Relaxed structures from a DFT study of an O vacancy holding one H in amorphous In-Ga-Zn oxide (In:Ga:Zn = 1:1:4)

They can include metastable forms and reference structures, such as a clean host or a free molecule. Learned potentials proposed many of the starting structures, and made any amorphous part.

A periodic cell (Ga12HIn12O83Zn48, charge +1), relaxed in HSE06:
156
Lattice="12.5053 0 0 0 12.5053 0 0 0 12.5053" pbc="T T T"
O 0.497 7.758 0.06
O 1.066 1.907 0.242
Zn 11.119 7.364 0.429
Ga 3.668 5.161 0.606
In 7.803 5.526 0.595
O 9.905 5.69 0.604
Zn 3.602 8.475 0.592
O 5.054 10.936 0.697
O 10.523 12.132 0.742
O 5.494 8.017 0.797
Zn 1.132 9.404 0.843
O 1.772 5.234 1.038
Zn 6.552 9.757 0.962
O 5.937 2.574 1.055
O 0.523 11.159 1.14
In 4.962 0.41 1.236
Ga 7.556 1.591 1.229
In 10.899 1.744 1.215
Zn 1.354 0.384 1.534
Zn 1.162 3.457 1.473
O 9.012 2.471 1.823
O 3.148 0.866 1.991
Zn 1.119 6.766 2.141
O 2.353 8.357 2.07
O 11.771 3.505 2.163
Zn 10.691 5.095 2.349
O 11.65 6.813 2.313
O 6.703 0.428 2.415
Zn 5.896 4.006 2.449
O 4.29 5.149 2.378
O 7.046 5.773 2.459
Zn 5.472 6.955 2.485
O 12.238 0.819 2.7
In 11.437 11.348 2.684
O 7.022 9.652 2.774
O 1.85 3.213 3.435
O 11.953 9.4 3.368
Zn 8.809 3.133 3.702
Ga 10.969 7.871 3.666
O 9.147 8.07 3.71
O 9.61 11.231 3.728
Zn 2.814 1.583 3.756
O 6.823 3.186 3.945
Zn 2.99 4.812 3.897
O 9.521 4.93 3.913
Zn 2.954 8.115 3.914
Ga 8.453 9.798 3.865
In 12.261 2.678 4.024
Zn 8.168 6.348 3.98
Zn 5.598 9.892 4.021
Zn 6.41 1.27 4.109
O 1.784 6.394 4.144
O 4.899 7.884 4.068
O 10.138 1.909 4.437
Zn 9.209 0.236 4.833
Zn 3.645 10.998 4.795
O 2.432 0.025 4.892
O 4.584 1.511 4.863
H 4.268 0.601 4.993
Zn 0.552 9.595 4.971
O 11.324 6.836 5.146
O 2.482 9.497 5.218
O 7.471 10.089 5.447
O 12.27 11.324 5.387
Zn 6.033 4.145 5.452
O 12.193 4.377 5.456
O 4.229 5.058 5.476
O 6.974 5.868 5.518
Ga 0.547 6.194 5.535
O 7.448 0.649 5.645
Zn 10.279 4.991 5.747
Zn 5.173 6.935 5.756
Ga 0.944 0.1 5.948
O 0.09 1.734 5.86
O 0.618 8.085 6.349
Zn 10.718 1.923 6.378
O 9.95 9.263 6.485
Zn 10.796 10.998 6.585
Zn 4.336 2.097 6.76
In 6.521 11.618 6.753
O 9.416 3.317 6.872
Zn 11.176 7.861 6.878
Ga 8.223 9.155 6.941
O 9.867 0.256 6.992
O 2.542 2.948 6.966
O 6.066 2.994 7.045
Zn 0.573 3.444 7.018
Zn 3.132 4.802 7.059
O 4.747 10.587 7.058
Ga 7.702 6.167 7.204
O 9.536 6.24 7.15
In 2.391 8.711 7.233
O 1.248 5.569 7.257
O 4.214 7.688 7.344
O 6.981 7.857 7.262
In 7.895 1.884 7.441
O 1.446 0.018 7.718
Zn 3.406 11.605 8.027
O 7.371 10.242 8.163
O 4.069 0.875 8.259
Zn 2.229 1.645 8.397
O 11.343 10.839 8.437
O 6.908 0.341 8.489
In 5.563 9.114 8.457
O 12 2.897 8.589
O 7.04 5.248 8.619
Zn 10.184 3.578 8.688
O 2.277 10.205 8.69
Zn 5.662 3.905 8.76
O 11.759 7.469 8.807
O 3.93 4.845 8.892
Ga 0.755 6.382 8.891
Zn 9.999 6.675 9.043
In 10.3 0.151 9.117
Zn 0.596 11.388 9.083
Zn 3.913 6.753 9.155
O 2.116 7.592 9.221
O 9.136 1.94 9.278
O 9.116 8.35 9.497
Zn 5.331 0.783 9.731
O 9.893 5.02 9.936
In 10.893 9.425 9.937
Zn 7.401 11.24 9.851
O 5.37 10.93 9.995
O 2.02 2.337 10.136
O 5.235 7.808 10.061
O 6.057 2.592 10.162
Zn 2.695 4.169 10.238
Zn 7.928 5.304 10.249
O 12.058 0.294 10.336
O 1.021 5.226 10.311
O 9.32 11.306 10.312
Zn 1.861 9.185 10.366
In 0.016 2.317 10.591
O 0.174 10.157 10.745
Zn 7.953 2.141 10.794
Ga 8.526 8.516 11.271
O 7.553 6.943 11.521
Ga 4.345 11.023 11.515
O 4.213 0.451 11.595
O 8.05 3.965 11.7
Zn 10.101 4.311 11.749
Ga 5.528 7.038 11.692
Zn 5.574 3.414 11.819
Zn 1.482 6.336 11.816
O 2.957 9.817 11.816
Zn 2.83 1.791 11.89
O 10.962 2.664 11.852
O 10.241 8.692 11.913
O 7.685 10.008 11.931
O 3.574 3.668 11.982
O 3.494 6.699 12.019
Zn 12.023 11.605 11.952
O 7.792 0.742 12.133
Zn 8.92 11.614 12.216
O 5.684 5.311 12.423
